Relaxed structures from a DFT study of Mg on Nb's site in Nb (Im-3m)

They can include metastable forms and reference structures, such as a clean host or a free molecule. Learned potentials proposed many of the starting structures, and made any amorphous part.

A periodic cell (MgNb215), relaxed in r2SCAN:
216
Lattice="-9.9131 9.9131 9.9131 9.9131 -9.9131 9.9131 9.9131 9.9131 -9.9131" pbc="T T T"
Nb 8.221 8.221 -8.221
Nb 6.592 6.592 -6.592
Nb 9.913 6.606 -6.606
Nb 6.606 9.913 -6.606
Nb 4.957 4.957 -4.957
Nb 8.265 4.956 -4.956
Nb 11.561 4.956 -4.956
Nb 4.956 8.265 -4.956
Nb 8.264 8.264 -4.963
Nb 4.956 11.561 -4.956
Nb 3.321 3.321 -3.321
Nb 6.611 3.302 -3.302
Nb 9.913 3.301 -3.301
Nb 13.215 3.302 -3.302
Nb 3.302 6.611 -3.302
Nb 6.611 6.611 -3.302
Nb 9.913 6.607 -3.302
Nb 3.301 9.913 -3.301
Nb 6.607 9.913 -3.302
Nb 3.302 13.215 -3.302
Nb 1.692 1.692 -1.692
Nb 8.258 1.653 -1.653
Nb 11.569 1.653 -1.653
Nb 8.262 4.957 -1.651
Nb 11.565 4.957 -1.651
Nb 1.653 8.258 -1.653
Nb 4.957 8.262 -1.651
Nb 8.261 8.261 -1.656
Nb 1.653 11.569 -1.653
Nb 4.957 11.565 -1.651
Nb 4.95 1.649 -1.649
Nb 14.876 1.649 -1.649
Nb 1.649 4.95 -1.649
Nb 4.957 4.957 -1.648
Nb 1.649 14.876 -1.649
Mg 0 0 0
Nb 3.294 0 0
Nb 6.623 0 0
Nb 9.913 0 0
Nb 13.203 0 0
Nb 16.532 0 0
Nb 0 3.294 0
Nb 3.308 3.308 0
Nb 6.611 3.306 0
Nb 9.913 3.306 0
Nb 13.215 3.306 0
Nb 0 6.623 0
Nb 3.306 6.611 0
Nb 6.612 6.612 0
Nb 9.913 6.608 0
Nb 0 9.913 0
Nb 3.306 9.913 0
Nb 6.608 9.913 0
Nb 0 13.203 0
Nb 3.306 13.215 0
Nb 0 16.532 0
Nb 4.95 -1.649 1.649
Nb 14.876 -1.649 1.649
Nb 4.95 1.649 1.649
Nb 14.876 1.649 1.649
Nb -1.649 4.95 1.649
Nb 1.649 4.95 1.649
Nb 4.957 4.957 1.648
Nb -1.649 14.876 1.649
Nb 1.649 14.876 1.649
Nb 1.692 -1.692 1.692
Nb 8.258 -1.653 1.653
Nb 11.569 -1.653 1.653
Nb -1.692 1.692 1.692
Nb 1.692 1.692 1.692
Nb 8.258 1.653 1.653
Nb 11.569 1.653 1.653
Nb 8.262 4.957 1.651
Nb 11.565 4.957 1.651
Nb -1.653 8.258 1.653
Nb 1.653 8.258 1.653
Nb 4.957 8.262 1.651
Nb 8.261 8.261 1.656
Nb -1.653 11.569 1.653
Nb 1.653 11.569 1.653
Nb 4.957 11.565 1.651
Nb 3.321 -3.321 3.321
Nb 6.611 -3.302 3.302
Nb 9.913 -3.301 3.301
Nb 13.215 -3.302 3.302
Nb 0 0 3.294
Nb 3.308 0 3.308
Nb 6.611 0 3.306
Nb 9.913 0 3.306
Nb 13.215 0 3.306
Nb -3.321 3.321 3.321
Nb 0 3.308 3.308
Nb 3.321 3.321 3.321
Nb 6.611 3.302 3.302
Nb 9.913 3.301 3.301
Nb 13.215 3.302 3.302
Nb -3.302 6.611 3.302
Nb 0 6.611 3.306
Nb 3.302 6.611 3.302
Nb 6.611 6.611 3.302
Nb 9.913 6.607 3.302
Nb -3.301 9.913 3.301
Nb 0 9.913 3.306
Nb 3.301 9.913 3.301
Nb 6.607 9.913 3.302
Nb -3.302 13.215 3.302
Nb 0 13.215 3.306
Nb 3.302 13.215 3.302
Nb 4.957 -4.957 4.957
Nb 8.265 -4.956 4.956
Nb 11.561 -4.956 4.956
Nb 8.262 -1.651 4.957
Nb 11.565 -1.651 4.957
Nb 1.649 -1.649 4.95
Nb 4.957 -1.648 4.957
Nb -1.649 1.649 4.95
Nb 1.649 1.649 4.95
Nb 4.957 1.648 4.957
Nb 8.262 1.651 4.957
Nb 11.565 1.651 4.957
Nb -4.957 4.957 4.957
Nb -1.648 4.957 4.957
Nb 1.648 4.957 4.957
Nb 4.957 4.957 4.957
Nb 8.265 4.956 4.956
Nb 11.561 4.956 4.956
Nb -4.956 8.265 4.956
Nb -1.651 8.262 4.957
Nb 1.651 8.262 4.957
Nb 4.956 8.265 4.956
Nb 8.264 8.264 4.963
Nb -4.956 11.561 4.956
Nb -1.651 11.565 4.957
Nb 1.651 11.565 4.957
Nb 4.956 11.561 4.956
Nb 6.592 -6.592 6.592
Nb 9.913 -6.606 6.606
Nb 3.302 -3.302 6.611
Nb 6.611 -3.302 6.611
Nb 9.913 -3.302 6.607
Nb 0 0 6.623
Nb 3.306 0 6.611
Nb 6.612 0 6.612
Nb 9.913 0 6.608
Nb -3.302 3.302 6.611
Nb 0 3.306 6.611
Nb 3.302 3.302 6.611
Nb 6.611 3.302 6.611
Nb 9.913 3.302 6.607
Nb -6.592 6.592 6.592
Nb -3.302 6.611 6.611
Nb 0 6.612 6.612
Nb 3.302 6.611 6.611
Nb 6.592 6.592 6.592
Nb 9.913 6.606 6.606
Nb -6.606 9.913 6.606
Nb -3.302 9.913 6.607
Nb 0 9.913 6.608
Nb 3.302 9.913 6.607
Nb 6.606 9.913 6.606
Nb 8.221 -8.221 8.221
Nb -8.221 8.221 8.221
Nb 8.221 8.221 8.221
Nb 4.956 -4.956 8.265
Nb 8.264 -4.963 8.264
Nb 1.653 -1.653 8.258
Nb 4.957 -1.651 8.262
Nb 8.261 -1.656 8.261
Nb -1.653 1.653 8.258
Nb 1.653 1.653 8.258
Nb 4.957 1.651 8.262
Nb 8.261 1.656 8.261
Nb -4.956 4.956 8.265
Nb -1.651 4.957 8.262
Nb 1.651 4.957 8.262
Nb 4.956 4.956 8.265
Nb 8.264 4.963 8.264
Nb -4.963 8.264 8.264
Nb -1.656 8.261 8.261
Nb 1.656 8.261 8.261
Nb 4.963 8.264 8.264
Nb 6.606 -6.606 9.913
Nb 3.301 -3.301 9.913
Nb 6.607 -3.302 9.913
Nb 0 0 9.913
Nb 3.306 0 9.913
Nb 6.608 0 9.913
Nb -3.301 3.301 9.913
Nb 0 3.306 9.913
Nb 3.301 3.301 9.913
Nb 6.607 3.302 9.913
Nb -6.606 6.606 9.913
Nb -3.302 6.607 9.913
Nb 0 6.608 9.913
Nb 3.302 6.607 9.913
Nb 6.606 6.606 9.913
Nb 4.956 -4.956 11.561
Nb 1.653 -1.653 11.569
Nb 4.957 -1.651 11.565
Nb -1.653 1.653 11.569
Nb 1.653 1.653 11.569
Nb 4.957 1.651 11.565
Nb -4.956 4.956 11.561
Nb -1.651 4.957 11.565
Nb 1.651 4.957 11.565
Nb 4.956 4.956 11.561
Nb 3.302 -3.302 13.215
Nb 0 0 13.203
Nb 3.306 0 13.215
Nb -3.302 3.302 13.215
Nb 0 3.306 13.215
Nb 3.302 3.302 13.215
Nb 1.649 -1.649 14.876
Nb -1.649 1.649 14.876
Nb 1.649 1.649 14.876
Nb 0 0 16.532
